Relaxed structures from a DFT study of one Mn atom on free-standing graphene with a six-atom hole (one ring) whose 6 rim atoms each carry one H

They can include metastable forms and reference structures, such as a clean host or a free molecule. Learned potentials proposed many of the starting structures, and made any amorphous part.

A slab (C66H6Mn, net moment 3 μB), relaxed in r2SCAN+rVV10:
73
Lattice="14.7285 0 0 -7.3642 12.7552 0 0 0 14" pbc="T T F"
H 13.154 0.909 5.836
H 5.789 11.845 5.817
C 8.585 0.71 5.917
C 11.04 0.723 5.86
C 7.367 1.42 5.944
C 9.812 1.422 5.885
C 12.222 1.447 5.852
H 0 1.818 5.901
C 7.364 2.84 5.933
C 9.815 2.836 5.893
C 12.258 2.832 5.878
C -0.002 2.894 5.926
C 6.141 3.547 5.949
C 8.586 3.546 5.913
C 11.039 3.546 5.893
C -1.22 3.555 5.91
C -1.229 4.969 5.941
C 6.138 4.96 5.94
C 8.587 4.958 5.927
C 11.042 4.965 5.924
C -2.46 5.674 5.947
C 4.906 5.671 5.949
C 7.363 5.663 5.938
C 9.818 5.665 5.94
C 4.905 7.084 5.947
C 3.673 9.21 5.936
C 2.451 9.921 5.938
C 4.893 9.925 5.917
C 2.446 11.335 5.916
C 4.856 11.309 5.864
C 1.22 12.048 5.937
C 3.675 12.034 5.872
C 6.144 0.714 5.995
C 4.919 1.426 6.028
C 2.465 2.829 6.019
C 4.911 2.838 5.987
C 3.686 3.547 5.99
C 1.215 3.554 5.972
C 1.225 4.969 5.97
C 3.682 4.965 5.966
C -0.002 5.672 5.963
C 2.456 5.674 5.972
C -2.459 7.084 5.988
C -0.002 7.093 5.984
C 2.454 7.086 5.967
C 7.362 7.083 5.961
C 9.817 7.077 5.981
C -3.686 7.782 6.006
C -1.225 7.796 6.012
C 1.224 7.797 5.979
C 3.678 7.791 5.953
C 6.136 7.79 5.956
C 8.588 7.783 6.002
C 1.22 9.21 5.974
C 6.146 9.206 5.965
C 0 9.918 6.008
C 7.361 9.868 6.042
C -0.001 11.342 5.986
C -1.219 12.056 6.014
C 3.689 0.728 6.112
H 1.572 0.901 6.128
C 2.5 1.447 6.096
C -3.692 9.202 6.083
C -1.222 9.209 6.059
C 8.578 9.197 6.077
C -2.449 9.917 6.133
H 7.371 10.945 6.06
C -2.451 11.351 6.092
C -4.911 9.907 6.169
C -3.671 12.054 6.186
C -4.861 11.307 6.449
H -5.785 11.839 6.595
Mn -3.697 10.625 8.183

A slab (C66H6Mn, net moment 3 μB), relaxed in r2SCAN+rVV10:
73
Lattice="14.7285 0 0 -7.3642 12.7552 0 0 0 14" pbc="T T F"
H 7.3 10.92 5.889
H -5.749 11.894 5.908
C 8.58 9.22 6.274
C -4.913 9.933 6.277
C 7.342 9.93 6.328
C -4.908 11.359 6.334
C 8.575 7.808 6.416
C -3.688 9.23 6.419
C 6.111 9.233 6.447
C 3.675 0.751 6.533
C 7.347 7.114 6.489
C 9.805 7.106 6.475
C -3.695 7.814 6.476
C 6.112 7.829 6.505
C -2.473 9.946 6.493
C 4.873 9.946 6.52
C -2.475 11.374 6.511
C -3.691 12.076 6.457
C 6.126 0.741 6.581
C 8.569 0.74 6.63
H 1.559 0.925 6.627
C 7.35 1.448 6.61
C 2.487 1.473 6.602
C 4.903 1.453 6.572
C 4.895 2.868 6.604
C 7.349 2.869 6.609
C 3.671 3.575 6.627
C 6.124 3.58 6.603
C 8.57 3.576 6.614
C 3.666 4.995 6.625
C 6.12 4.991 6.588
C 8.572 4.99 6.573
C 11.027 4.993 6.619
C -2.476 5.7 6.62
C 2.436 5.702 6.635
C 4.888 5.701 6.594
C 7.347 5.699 6.552
C 9.802 5.696 6.557
C -2.473 7.112 6.558
C -0.021 7.119 6.617
C 2.432 7.112 6.611
C 4.884 7.116 6.567
C -1.246 7.824 6.575
C 1.202 7.823 6.61
C 3.656 7.818 6.578
C -1.248 9.24 6.555
C 1.198 9.239 6.601
C 3.651 9.234 6.564
C -0.021 9.948 6.588
C 2.429 9.948 6.597
C 4.842 11.337 6.585
C -0.021 11.371 6.594
C 2.429 11.362 6.619
H 5.78 11.867 6.606
C -1.244 12.082 6.571
C 1.203 12.076 6.62
C 3.663 12.06 6.64
C 11.025 0.751 6.694
C 9.795 1.451 6.662
C 2.45 2.855 6.653
C 9.799 2.865 6.652
C 12.241 2.861 6.735
C -1.238 3.582 6.737
C 1.198 3.58 6.705
C 11.022 3.575 6.672
C -1.247 4.995 6.675
C 1.207 4.996 6.669
C -0.02 5.699 6.657
H 13.134 0.935 6.809
C 12.203 1.474 6.755
H -0.016 1.846 6.818
C -0.017 2.921 6.763
Mn 8.544 10.685 8.111

A slab (C66H6Mn, net moment 3 μB), relaxed in r2SCAN+rVV10:
73
Lattice="14.7285 0 0 -7.3642 12.7552 0 0 0 14" pbc="T T F"
H 1.591 0.963 5.889
H -5.778 11.787 5.92
C 3.703 0.712 6.265
C 2.47 1.428 6.319
C -4.894 11.325 6.343
C -3.662 12.042 6.274
C 6.147 0.708 6.434
C 4.925 1.423 6.389
C 2.459 2.844 6.417
C -2.439 11.332 6.399
C -1.216 12.046 6.437
C 8.589 0.707 6.536
C 7.368 1.416 6.495
H 0.011 1.815 6.542
C 4.912 2.833 6.454
C 7.364 2.835 6.511
C 0.001 2.892 6.514
C 3.676 3.545 6.469
C 6.137 3.541 6.502
C 8.587 3.543 6.54
C -1.214 3.551 6.546
C 1.222 3.561 6.468
C -1.226 4.969 6.537
C 1.228 4.975 6.503
C 3.678 4.965 6.517
C 6.137 4.957 6.534
C 8.589 4.954 6.545
C -2.457 5.674 6.546
C -0.001 5.676 6.527
C 2.457 5.678 6.521
C 4.906 5.669 6.54
C 7.361 5.659 6.546
C 9.82 5.663 6.546
C -2.459 7.085 6.538
C -0.003 7.096 6.537
C 2.456 7.092 6.547
C 9.821 7.077 6.535
C -3.686 7.789 6.531
C -1.226 7.798 6.533
C 1.225 7.801 6.545
C 8.592 7.78 6.533
C -3.688 9.21 6.492
C -1.226 9.214 6.51
C 1.224 9.212 6.548
C 8.586 9.194 6.514
C -4.904 9.912 6.452
C -2.452 9.922 6.468
C 0 9.92 6.518
C 0.004 11.339 6.5
C 1.225 12.048 6.539
C 11.043 0.721 6.604
H 13.158 0.91 6.632
C 9.815 1.42 6.569
C 12.226 1.447 6.609
C 9.818 2.834 6.559
C 12.261 2.829 6.578
C 11.04 3.545 6.565
C 11.043 4.962 6.552
C 4.907 7.081 6.563
C 7.363 7.079 6.553
C 3.679 7.793 6.568
C 6.138 7.786 6.569
C 3.676 9.21 6.59
C 6.151 9.203 6.595
C 2.454 9.921 6.575
C 4.898 9.926 6.619
C 7.367 9.863 6.576
H 7.378 10.939 6.622
C 2.451 11.335 6.579
C 4.862 11.308 6.643
C 3.679 12.034 6.616
H 5.794 11.846 6.676
Mn 2.419 0.018 8.111

A slab (C66H6Mn, net moment 1 μB), relaxed in r2SCAN+rVV10:
73
Lattice="14.7285 0 0 -7.3642 12.7552 0 0 0 14" pbc="T T F"
H 5.687 11.872 5.646
H 7.34 10.953 6.031
C 4.82 11.337 6.027
C 7.332 7.099 6.142
C 6.104 7.803 6.136
C 8.559 7.801 6.141
C 6.114 9.217 6.075
C 8.551 9.216 6.115
C 4.867 9.941 6.105
C 7.334 9.876 6.055
C 6.107 0.723 6.235
C 8.55 0.725 6.199
C 7.328 1.431 6.203
C 9.776 1.44 6.191
H -0.061 1.834 6.192
C 4.877 2.851 6.249
C 7.329 2.854 6.192
C 9.782 2.851 6.201
C 6.107 3.561 6.21
C 8.553 3.561 6.185
C 11.013 3.551 6.236
C 6.106 4.974 6.196
C 8.556 4.974 6.176
C 11.014 4.975 6.23
C 4.875 5.685 6.224
C 7.331 5.678 6.169
C 9.79 5.682 6.189
C 4.874 7.098 6.202
C 9.791 7.095 6.182
C -3.712 7.804 6.217
C 3.65 7.807 6.248
C -3.708 9.224 6.214
C 3.649 9.229 6.224
C -4.928 9.939 6.174
C -4.894 11.324 6.214
C 2.412 11.352 6.245
H -5.826 11.863 6.223
C 1.185 12.065 6.249
C 3.633 12.06 6.18
C 3.652 0.737 6.294
C 11.008 0.749 6.252
C 4.88 1.437 6.255
C 2.435 2.845 6.328
C 12.226 2.826 6.349
C -0.037 2.908 6.317
C 1.184 3.566 6.346
C 3.655 3.561 6.281
C -1.262 4.981 6.343
C 3.652 4.981 6.276
C -2.492 5.687 6.287
C -0.034 5.685 6.344
C 2.426 5.689 6.316
C -2.489 7.1 6.269
C -0.032 7.106 6.321
C 2.426 7.102 6.299
C -1.257 7.811 6.295
C 1.193 7.812 6.309
C -1.255 9.224 6.282
C 1.192 9.226 6.288
C -2.486 9.934 6.254
C -0.033 9.933 6.287
C 2.422 9.937 6.254
C -2.484 11.348 6.259
C -0.035 11.356 6.268
C -3.713 12.047 6.262
C -1.257 12.063 6.257
C 2.471 1.46 6.356
C -1.258 3.566 6.359
C 1.194 4.982 6.352
H 1.544 0.921 6.452
C 12.222 1.426 6.46
Mn 13.456 0.208 7.558
H 7.411 12.334 8.354

A slab (C66H6Mn, net moment 1 μB), relaxed in r2SCAN+rVV10:
73
Lattice="14.7285 0 0 -7.3642 12.7552 0 0 0 14" pbc="T T F"
H 1.516 0.918 5.838
H -5.848 11.837 5.833
C 2.448 1.452 5.931
H -0.099 1.828 5.937
H 7.265 10.927 5.94
C -4.916 11.304 5.931
C 3.627 0.723 5.972
C 2.408 2.835 6.013
C -4.956 9.919 6.015
C -3.737 12.032 5.973
C 6.081 0.708 6.122
C 4.855 1.422 6.062
C 4.851 2.837 6.1
C -0.066 2.9 6.081
C 3.628 3.549 6.087
C 1.157 3.555 6.072
C -3.736 9.206 6.091
C 8.521 9.2 6.075
C -2.514 9.919 6.104
C 7.298 9.855 6.083
C -2.51 11.333 6.065
C -1.284 12.047 6.124
C 7.301 1.414 6.19
C 7.303 2.838 6.194
C 6.081 3.546 6.161
C 8.527 3.545 6.228
C -1.282 3.55 6.227
C -1.288 4.965 6.226
C 1.167 4.968 6.154
C 3.624 4.967 6.15
C 6.079 4.96 6.186
C 8.528 4.957 6.209
C 10.986 4.958 6.228
C -2.519 5.671 6.228
C -0.061 5.67 6.193
C 2.399 5.676 6.168
C 4.847 5.672 6.189
C 7.304 5.664 6.199
C 9.762 5.666 6.206
C -2.517 7.083 6.193
C -0.06 7.091 6.199
C 2.398 7.089 6.204
C 4.846 7.084 6.226
C 7.304 7.085 6.194
C 9.763 7.079 6.171
C -3.74 7.787 6.155
C -1.285 7.795 6.188
C 1.164 7.797 6.209
C 3.622 7.797 6.227
C 6.077 7.79 6.226
C 8.531 7.787 6.157
C -1.283 9.209 6.164
C 1.163 9.21 6.228
C 6.082 9.205 6.227
C -0.062 9.917 6.196
C -0.063 11.34 6.191
C 8.522 0.707 6.258
C 9.749 1.421 6.319
C 9.756 2.834 6.278
C 12.206 2.81 6.334
C 10.985 3.535 6.272
C 3.621 9.22 6.271
C 2.392 9.921 6.278
C 4.841 9.945 6.334
C 2.385 11.334 6.32
C 1.157 12.047 6.258
C 10.975 0.728 6.435
C 3.61 12.027 6.435
C 12.198 1.421 6.5
C 4.834 11.333 6.501
Mn 13.531 0 7.013
H 0.348 0.4 8.167
H -7.013 12.371 8.167

A slab (C66H6Mn, net moment 3 μB), relaxed in r2SCAN+rVV10:
73
Lattice="14.7285 0 0 -7.3642 12.7552 0 0 0 14" pbc="T T F"
Mn 12.315 0.002 5.895
H -5.775 11.846 7.348
C 3.703 0.721 7.409
H 1.588 0.909 7.374
C 2.52 1.447 7.399
C 4.931 1.42 7.445
C 2.485 2.829 7.428
C 3.706 3.545 7.445
C -3.661 7.793 7.45
C -3.658 9.21 7.429
C 8.596 9.204 7.428
C -4.879 9.926 7.404
C -2.435 9.921 7.443
C 7.38 9.863 7.448
H 7.369 10.94 7.405
C -4.843 11.308 7.379
C -2.433 11.335 7.438
C -3.661 12.035 7.402
C 6.157 0.707 7.478
C 7.378 1.416 7.519
H 0.006 1.816 7.455
C 4.928 2.834 7.453
C 7.382 2.835 7.502
C 0.016 2.893 7.486
C 6.159 3.543 7.473
C 8.608 3.542 7.511
C 11.07 3.545 7.54
C -1.204 3.561 7.535
C 1.232 3.552 7.457
C -1.21 4.975 7.504
C 1.244 4.97 7.47
C 3.703 4.962 7.458
C 6.157 4.954 7.47
C 8.608 4.957 7.481
C 11.068 4.966 7.494
C -2.439 5.678 7.49
C 0.019 5.676 7.481
C 2.475 5.674 7.464
C 4.926 5.664 7.467
C 7.385 5.66 7.47
C 9.841 5.67 7.475
C -2.438 7.092 7.467
C 0.021 7.096 7.474
C 2.476 7.086 7.474
C 4.925 7.078 7.48
C 7.383 7.08 7.466
C 9.839 7.081 7.455
C -1.206 7.801 7.469
C 1.245 7.798 7.479
C 3.704 7.79 7.484
C 6.155 7.78 7.485
C 8.609 7.786 7.452
C -1.205 9.212 7.467
C 1.245 9.214 7.504
C 3.707 9.21 7.524
C 6.16 9.195 7.507
C 0.018 9.92 7.497
C 2.47 9.922 7.547
C 0.014 11.339 7.515
C -1.207 12.048 7.476
C 8.599 0.709 7.58
C 9.821 1.423 7.623
C 9.834 2.833 7.557
C 12.286 2.843 7.588
C 4.923 9.912 7.566
C 2.458 11.332 7.616
C 1.235 12.047 7.577
C 11.043 0.712 7.746
C 12.275 1.43 7.688
C 4.913 11.327 7.672
C 3.68 12.042 7.741
H 13.159 0.962 8.105
H 5.796 11.788 8.099

A slab (C66H6Mn, net moment 1 μB), relaxed in r2SCAN+rVV10:
73
Lattice="14.7285 0 0 -7.3642 12.7552 0 0 0 14" pbc="T T F"
H -6.983 12.575 5.629
Mn 6.558 11.75 6.452
H -0.024 1.811 7.524
C 11.015 0.706 7.643
C 12.235 2.821 7.647
C -0.026 2.883 7.624
C 11.014 3.538 7.645
C 4.88 11.31 7.551
C 8.561 0.698 7.712
H 1.546 0.898 7.734
C 7.339 1.407 7.725
C 9.787 1.411 7.658
C 12.195 1.435 7.678
C 2.442 2.821 7.714
C 4.886 2.827 7.733
C 7.339 2.83 7.7
C 9.792 2.826 7.655
C -1.243 3.545 7.659
C 1.191 3.544 7.685
C 3.662 3.537 7.726
C 6.116 3.538 7.711
C 8.561 3.539 7.677
C -1.253 4.959 7.709
C 1.199 4.958 7.732
C 3.657 4.955 7.734
C 6.113 4.952 7.709
C 8.563 4.952 7.689
C 11.017 4.958 7.68
C -2.485 5.666 7.718
C -0.027 5.662 7.741
C 4.879 5.661 7.729
C 7.338 5.658 7.71
C 9.794 5.665 7.698
C 7.336 7.079 7.747
C 9.796 7.078 7.749
C 3.669 12.014 7.658
C 3.66 0.715 7.803
C 6.117 0.7 7.773
H 13.114 0.877 7.796
C 2.478 1.437 7.755
C 4.889 1.413 7.77
C 2.43 5.663 7.756
C -2.483 7.077 7.769
C -0.028 7.083 7.783
C 2.427 7.074 7.794
C 4.875 7.072 7.753
C -3.707 7.783 7.792
C -1.251 7.788 7.797
C 1.196 7.787 7.805
C 3.65 7.779 7.804
C 6.107 7.777 7.759
C 8.564 7.788 7.776
C -1.249 9.201 7.824
C 1.195 9.201 7.814
C 3.644 9.199 7.816
C 6.103 9.189 7.829
C -2.479 9.912 7.847
C -0.027 9.909 7.819
C 2.425 9.91 7.803
C 4.858 9.921 7.758
C -2.474 11.326 7.845
C -0.022 11.333 7.805
C 2.434 11.326 7.768
C -1.246 12.04 7.807
C 1.202 12.039 7.769
C -3.702 9.201 7.856
C 8.556 9.198 7.896
C -4.922 9.916 7.919
C -4.883 11.303 7.934
C -3.703 12.027 7.867
C 7.324 9.855 7.982
H -5.813 11.847 7.961
H 7.294 10.871 8.371

A slab (C66H6Mn, net moment 1 μB), relaxed in r2SCAN+rVV10:
73
Lattice="14.7285 0 0 -7.3642 12.7552 0 0 0 14" pbc="T T F"
H 13.166 0.953 5.899
H 5.801 11.776 5.894
C 11.051 0.701 6.26
C 12.282 1.418 6.32
C 4.92 11.315 6.324
C 3.687 12.031 6.261
C 8.606 0.697 6.436
C 9.829 1.412 6.389
C 12.294 2.831 6.427
C 4.931 9.9 6.43
C 2.465 11.32 6.39
C 1.242 12.035 6.437
C 7.386 1.404 6.505
C 7.389 2.823 6.521
C 9.841 2.821 6.458
C 0.023 2.88 6.547
C -1.196 3.549 6.488
C 8.616 3.529 6.508
C 11.078 3.533 6.476
C 8.616 4.945 6.537
C -1.202 4.963 6.519
C 11.075 4.954 6.524
C 7.393 5.648 6.547
C -2.431 5.666 6.529
C 0.027 5.663 6.544
C 9.848 5.658 6.542
C 0.029 7.084 6.546
C 2.484 7.074 6.542
C 4.933 7.066 6.531
C 7.391 7.068 6.546
C 1.252 7.786 6.536
C 3.712 7.778 6.525
C 6.162 7.769 6.521
C 1.252 9.202 6.508
C 3.714 9.198 6.478
C 6.168 9.183 6.492
C 0.026 9.908 6.521
C 2.478 9.91 6.459
C 0.022 11.327 6.505
C 3.711 0.709 6.641
C 6.164 0.695 6.553
C 4.939 1.408 6.595
H 0.013 1.803 6.578
C 2.492 2.817 6.618
C 4.936 2.822 6.582
C 1.239 3.539 6.581
C 3.713 3.533 6.592
C 6.166 3.531 6.554
C 6.165 4.942 6.551
C 1.252 4.957 6.56
C 3.711 4.95 6.568
C 2.483 5.662 6.561
C 4.934 5.652 6.552
C -2.43 7.08 6.552
C 9.847 7.07 6.563
C -3.653 7.781 6.57
C -1.199 7.789 6.551
C 8.616 7.774 6.562
C -3.65 9.198 6.594
C -1.197 9.2 6.554
C 8.603 9.192 6.584
C -4.871 9.914 6.621
C -2.428 9.909 6.584
C 7.388 9.851 6.551
H 7.378 10.928 6.584
C -2.425 11.323 6.596
C -3.653 12.022 6.642
C -1.199 12.036 6.553
H 1.596 0.898 6.697
C 2.528 1.435 6.659
C -4.835 11.296 6.662
H -5.768 11.833 6.701
Mn 4.961 12.739 8.106

A slab (C66H6Mn, net moment 3 μB), relaxed in r2SCAN+rVV10:
73
Lattice="14.7285 0 0 -7.3642 12.7552 0 0 0 14" pbc="T T F"
H 0.385 0.185 5.63
Mn 13.914 1.002 6.444
C 12.228 1.434 7.536
H 7.325 10.933 7.543
C 11.017 0.73 7.642
C 3.633 9.206 7.643
C 4.854 9.922 7.643
C 7.322 9.861 7.641
C 2.406 11.333 7.65
C 3.634 12.037 7.628
C 12.206 2.822 7.748
C -2.501 7.083 7.738
C -0.043 7.086 7.715
C 2.413 7.078 7.702
C 4.863 7.078 7.725
C -3.724 7.788 7.75
C -1.268 7.792 7.718
C 1.182 7.791 7.692
C 3.637 7.785 7.683
C 6.094 7.785 7.718
C -3.719 9.207 7.749
C -1.265 9.205 7.723
C 1.181 9.205 7.678
C 6.105 9.199 7.666
C 8.539 9.2 7.709
C -4.939 9.922 7.746
C -0.042 9.913 7.706
C 2.411 9.917 7.651
C -0.042 11.337 7.731
C 4.814 11.308 7.664
C 1.18 12.045 7.709
C 6.103 0.704 7.821
C 8.55 0.705 7.765
C 7.326 1.411 7.81
C 9.782 1.418 7.757
C 7.321 2.834 7.825
C 9.773 2.833 7.796
C 6.099 3.542 7.834
C 8.543 3.543 7.815
C 10.992 3.544 7.809
C -1.278 3.555 7.825
C -1.274 4.966 7.76
C 1.183 4.956 7.782
C 3.641 4.961 7.803
C 6.097 4.955 7.807
C 8.544 4.956 7.811
C 10.998 4.964 7.804
C -2.506 5.672 7.756
C -0.044 5.665 7.751
C 2.415 5.665 7.757
C 4.865 5.667 7.779
C 7.32 5.661 7.794
C 9.775 5.669 7.801
C 7.32 7.082 7.755
C 9.778 7.081 7.771
C 8.547 7.786 7.75
C -2.496 9.917 7.754
C -4.903 11.307 7.795
C -2.491 11.33 7.794
H -5.835 11.845 7.786
H 5.733 11.868 7.775
C -3.721 12.029 7.837
C -1.263 12.043 7.787
C 3.645 0.717 7.898
C 4.875 1.417 7.866
C 2.426 2.828 7.938
C 4.869 2.832 7.863
C 1.175 3.545 7.905
C 3.646 3.543 7.871
H 1.536 0.897 7.998
C 2.466 1.441 7.963
C -0.058 2.888 7.983
H -0.089 1.872 8.37

A slab (C66H6Mn, net moment 3 μB), relaxed in r2SCAN+rVV10:
73
Lattice="14.7285 0 0 -7.3642 12.7552 0 0 0 14" pbc="T T F"
H -0.088 1.867 5.659
H 1.534 0.898 6.034
C 2.464 1.442 6.047
C -0.058 2.887 6.033
C 3.644 0.717 6.091
C 4.873 1.418 6.116
C 2.425 2.828 6.07
C 4.868 2.832 6.12
C 7.32 2.834 6.147
C 1.173 3.545 6.106
C 3.645 3.543 6.12
C 6.098 3.542 6.139
H 5.729 11.87 6.143
C -3.721 12.029 6.134
C 6.101 0.704 6.154
C 8.548 0.705 6.205
C 7.324 1.411 6.163
C 9.78 1.418 6.215
C 9.771 2.833 6.18
C 12.205 2.822 6.247
C 8.542 3.543 6.156
C 10.991 3.544 6.176
C -1.278 3.554 6.181
C -1.275 4.965 6.237
C 1.182 4.956 6.216
C 3.64 4.961 6.179
C 6.096 4.956 6.159
C 8.543 4.956 6.154
C 10.997 4.964 6.175
C -2.507 5.671 6.228
C -0.045 5.665 6.243
C 2.414 5.666 6.229
C 4.864 5.667 6.188
C 7.319 5.661 6.164
C 9.775 5.669 6.166
C -2.502 7.083 6.236
C 4.862 7.078 6.229
C 7.319 7.082 6.191
C 9.777 7.08 6.185
C -3.725 7.788 6.212
C 6.093 7.785 6.222
C 8.546 7.786 6.192
C -3.72 9.207 6.207
C -1.266 9.205 6.248
C 8.538 9.2 6.221
C -4.939 9.922 6.197
C -2.496 9.916 6.212
C -4.904 11.307 6.154
C -2.492 11.33 6.177
C -0.043 11.337 6.24
H -5.836 11.844 6.152
C -1.265 12.043 6.186
C 11.014 0.729 6.329
C -0.044 7.086 6.267
C 2.413 7.079 6.271
C -1.269 7.792 6.258
C 1.181 7.791 6.283
C 3.636 7.786 6.274
C 1.18 9.205 6.29
C 3.633 9.206 6.306
C 6.104 9.2 6.259
C -0.044 9.913 6.264
C 2.41 9.917 6.307
C 4.853 9.923 6.289
C 7.321 9.862 6.275
C 2.405 11.333 6.311
C 4.812 11.31 6.27
C 1.179 12.045 6.259
C 3.632 12.037 6.326
H 7.324 10.935 6.361
C 12.224 1.432 6.451
Mn 13.888 0.954 7.553
H 0.366 0.121 8.341

A slab (C66H6Mn, net moment 3 μB), relaxed in r2SCAN+rVV10:
73
Lattice="14.7285 0 0 -7.3642 12.7552 0 0 0 14" pbc="T T F"
Mn 8.546 10.645 5.897
H 1.546 0.903 7.447
H 5.764 11.842 7.442
C 3.662 0.727 7.543
C 6.112 0.716 7.52
C 8.555 0.716 7.5
C 11.011 0.727 7.477
H 13.123 0.91 7.458
C 2.473 1.45 7.494
C 4.889 1.429 7.526
C 7.336 1.424 7.509
C 9.781 1.427 7.492
C 12.191 1.449 7.47
H -0.031 1.819 7.455
C 2.436 2.832 7.486
C 4.881 2.844 7.51
C 7.335 2.845 7.512
C 9.785 2.841 7.505
C 12.229 2.836 7.483
C -0.032 2.895 7.468
C 11.009 3.55 7.505
C -1.251 3.556 7.482
C 1.184 3.556 7.475
C 3.658 3.552 7.501
C 6.111 3.555 7.51
C 8.556 3.552 7.518
C -1.26 4.97 7.504
C 1.193 4.971 7.489
C 3.652 4.97 7.499
C 6.107 4.966 7.515
C 8.558 4.965 7.541
C 11.013 4.968 7.532
C -2.49 5.675 7.532
C -0.034 5.674 7.502
C 2.422 5.677 7.496
C 4.874 5.677 7.508
C 7.333 5.674 7.54
C -0.035 7.094 7.516
C 2.417 7.087 7.505
C 4.87 7.092 7.516
C -1.26 7.8 7.541
C 1.188 7.799 7.509
C 3.642 7.794 7.515
C -1.261 9.215 7.542
C 1.184 9.215 7.509
C 3.636 9.21 7.523
C -0.035 9.923 7.517
C 2.415 9.923 7.509
C 4.859 9.921 7.54
C -0.035 11.346 7.512
C 2.414 11.337 7.503
C 4.827 11.312 7.491
C 3.648 12.035 7.486
C -1.258 12.057 7.521
C 1.189 12.051 7.503
C 9.788 5.671 7.559
C -2.487 7.087 7.559
C 7.333 7.09 7.574
C 9.791 7.082 7.609
C -3.71 7.791 7.61
C 6.099 7.805 7.55
C 8.561 7.784 7.639
C -3.702 9.207 7.641
C 6.098 9.209 7.587
C -2.487 9.922 7.578
C -2.489 11.349 7.555
C -3.705 12.051 7.591
C 7.329 9.908 7.681
C -4.924 11.335 7.684
C 8.565 9.198 7.752
C -4.93 9.911 7.753
H 7.289 10.905 8.103
H -5.773 11.869 8.095
